Relaxed structures: Fm-3m NdSb(100) on Pnma GeSe(100)

5 cells of NdSb(100) on 6 of GeSe(100), with [011] along [001]; the film is strained by +1.2% and +0.6% in the plane and +0.0% along its normal. The learned potential PET-MAD placed the film on the substrate, for up to three pairs of terminations. DFT then relaxed up to 6 Å on each side of the interface, with the rest of the substrate held and the rest of the film rigid, and the same atoms of each slab alone.

The interface (60 Ge, 20 Nd, 20 Sb and 60 Se atoms), relaxed in r2SCAN+rVV10:
160
Lattice="0 4.5711 0 -22.7126 0 0 0 0 51.2" pbc="T T F"
Ge -19.879 2.819 6.846
Ge -16.094 2.819 6.846
Ge -12.308 2.819 6.846
Ge -8.523 2.819 6.846
Ge -4.737 2.819 6.846
Ge -0.952 2.819 6.846
Se -21.769 4.536 7.058
Se -17.984 4.536 7.058
Se -14.198 4.536 7.058
Se -10.413 4.536 7.058
Se -6.628 4.536 7.058
Se -2.842 4.536 7.058
Se -19.875 2.262 9.319
Se -16.09 2.262 9.319
Se -12.305 2.262 9.319
Se -8.519 2.262 9.319
Se -4.734 2.262 9.319
Se -0.948 2.262 9.319
Ge -21.769 0.552 9.534
Ge -17.983 0.552 9.534
Ge -14.198 0.552 9.534
Ge -10.412 0.552 9.534
Ge -6.627 0.552 9.534
Ge -2.841 0.552 9.534
Ge -19.873 4.04 12.362
Ge -16.088 4.04 12.362
Ge -12.303 4.04 12.362
Ge -8.517 4.04 12.362
Ge -4.732 4.04 12.362
Ge -0.946 4.04 12.362
Se -21.766 2.337 12.63
Se -17.981 2.337 12.63
Se -14.195 2.337 12.63
Se -10.41 2.337 12.63
Se -6.624 2.337 12.63
Se -2.839 2.337 12.63
Se -19.873 0.052 14.858
Se -16.088 0.052 14.858
Se -12.303 0.052 14.858
Se -8.517 0.052 14.858
Se -4.732 0.052 14.858
Se -0.946 0.052 14.858
Ge -21.766 1.754 15.126
Ge -17.981 1.754 15.126
Ge -14.195 1.754 15.126
Ge -10.41 1.754 15.126
Ge -6.624 1.754 15.126
Ge -2.839 1.754 15.126
Ge -19.873 2.817 17.814
Ge -16.088 2.817 17.814
Ge -12.303 2.817 17.814
Ge -8.517 2.817 17.814
Ge -4.732 2.817 17.814
Ge -0.946 2.817 17.814
Se -21.766 4.519 18.082
Se -17.981 4.519 18.082
Se -14.195 4.519 18.082
Se -10.41 4.519 18.082
Se -6.624 4.519 18.082
Se -2.839 4.519 18.082
Se -19.873 2.234 20.311
Se -16.088 2.234 20.311
Se -12.303 2.234 20.311
Se -8.517 2.234 20.311
Se -4.732 2.234 20.311
Se -0.946 2.234 20.311
Ge -21.766 0.531 20.578
Ge -17.981 0.531 20.578
Ge -14.195 0.531 20.578
Ge -10.41 0.531 20.578
Ge -6.624 0.531 20.578
Ge -2.839 0.531 20.578
Ge -19.873 4.04 23.267
Ge -16.088 4.04 23.267
Ge -12.303 4.04 23.267
Ge -8.517 4.04 23.267
Ge -4.732 4.04 23.267
Ge -0.946 4.04 23.267
Se -21.766 2.337 23.534
Se -17.981 2.337 23.534
Se -14.195 2.337 23.534
Se -10.41 2.337 23.534
Se -6.624 2.337 23.534
Se -2.839 2.337 23.534
Se -19.873 0.052 25.763
Se -16.088 0.052 25.763
Se -12.303 0.052 25.763
Se -8.517 0.052 25.763
Se -4.732 0.052 25.763
Se -0.946 0.052 25.763
Ge -21.766 1.754 26.031
Ge -17.981 1.754 26.031
Ge -14.195 1.754 26.031
Ge -10.41 1.754 26.031
Ge -6.624 1.754 26.031
Ge -2.839 1.754 26.031
Ge -8.533 2.925 28.774
Ge -4.708 2.933 28.781
Ge -12.337 3.023 28.819
Ge -0.909 3.033 28.826
Ge -19.858 3.107 28.827
Ge -16.099 3.103 28.829
Se -10.381 0.102 29.025
Se -2.866 0.11 29.02
Se -21.784 0.179 28.97
Se -17.976 0.202 28.971
Se -14.17 0.176 28.971
Se -6.624 0.053 29.055
Se -8.487 2.316 31.33
Se -4.766 2.324 31.343
Se -12.237 2.426 31.444
Ge -6.624 0.57 31.534
Se -1.008 2.441 31.465
Ge -10.404 0.603 31.562
Ge -2.844 0.61 31.575
Se -19.902 2.568 31.57
Se -16.045 2.558 31.564
Ge -21.772 0.735 31.675
Ge -14.181 0.719 31.663
Ge -17.976 0.817 31.721
Nd -6.569 3.13 34.336
Nd -11.102 3.099 34.424
Sb -8.845 0.788 34.537
Sb -4.292 0.786 34.539
Nd -2.037 3.086 34.452
Sb -22.455 0.742 34.561
Sb -17.929 0.712 34.594
Sb -13.401 0.747 34.553
Nd -20.195 2.983 34.589
Nd -15.66 2.99 34.582
Sb -6.57 3.098 37.63
Nd -22.484 0.798 37.725
Nd -17.926 0.794 37.749
Nd -13.368 0.799 37.719
Nd -8.831 0.802 37.685
Nd -4.312 0.802 37.689
Sb -20.199 3.075 37.742
Sb -15.654 3.076 37.737
Sb -11.113 3.09 37.663
Sb -2.028 3.088 37.674
Sb -22.472 0.8 40.868
Sb -17.929 0.8 40.868
Sb -13.387 0.8 40.868
Sb -8.844 0.8 40.868
Sb -4.302 0.8 40.868
Nd -20.195 3.086 40.891
Nd -15.653 3.086 40.891
Nd -11.11 3.086 40.891
Nd -6.568 3.086 40.891
Nd -2.025 3.086 40.891
Nd -22.468 0.807 44.035
Nd -17.925 0.807 44.035
Nd -13.383 0.807 44.035
Nd -8.841 0.807 44.035
Nd -4.298 0.807 44.035
Sb -20.201 3.091 44.2
Sb -15.658 3.091 44.2
Sb -11.115 3.091 44.2
Sb -6.573 3.091 44.2
Sb -2.03 3.091 44.2

The strained slab of Fm-3m NdSb(100) alone (20 Nd and 20 Sb atoms), relaxed in r2SCAN+rVV10:
40
Lattice="0 4.5711 0 -22.7126 0 0 0 0 23.04" pbc="T T F"
Sb -22.47 0.832 6.718
Sb -17.928 0.832 6.718
Sb -13.385 0.832 6.718
Sb -8.843 0.832 6.718
Sb -4.3 0.832 6.718
Nd -20.199 3.118 6.896
Nd -15.656 3.118 6.896
Nd -11.114 3.118 6.896
Nd -6.571 3.118 6.896
Nd -2.029 3.118 6.896
Nd -22.468 0.827 9.947
Nd -17.926 0.827 9.947
Nd -13.383 0.827 9.947
Nd -8.841 0.827 9.947
Nd -4.298 0.827 9.947
Sb -20.197 3.113 9.994
Sb -15.655 3.113 9.994
Sb -11.112 3.113 9.994
Sb -6.57 3.113 9.994
Sb -2.027 3.113 9.994
Sb -22.469 0.821 13.141
Sb -17.926 0.821 13.141
Sb -13.384 0.821 13.141
Sb -8.841 0.821 13.141
Sb -4.299 0.821 13.141
Nd -20.193 3.106 13.164
Nd -15.65 3.106 13.164
Nd -11.108 3.106 13.164
Nd -6.565 3.106 13.164
Nd -2.023 3.106 13.164
Nd -22.465 0.827 16.308
Nd -17.923 0.827 16.308
Nd -13.38 0.827 16.308
Nd -8.838 0.827 16.308
Nd -4.295 0.827 16.308
Sb -20.198 3.111 16.473
Sb -15.655 3.111 16.473
Sb -11.113 3.111 16.473
Sb -6.57 3.111 16.473
Sb -2.028 3.111 16.473
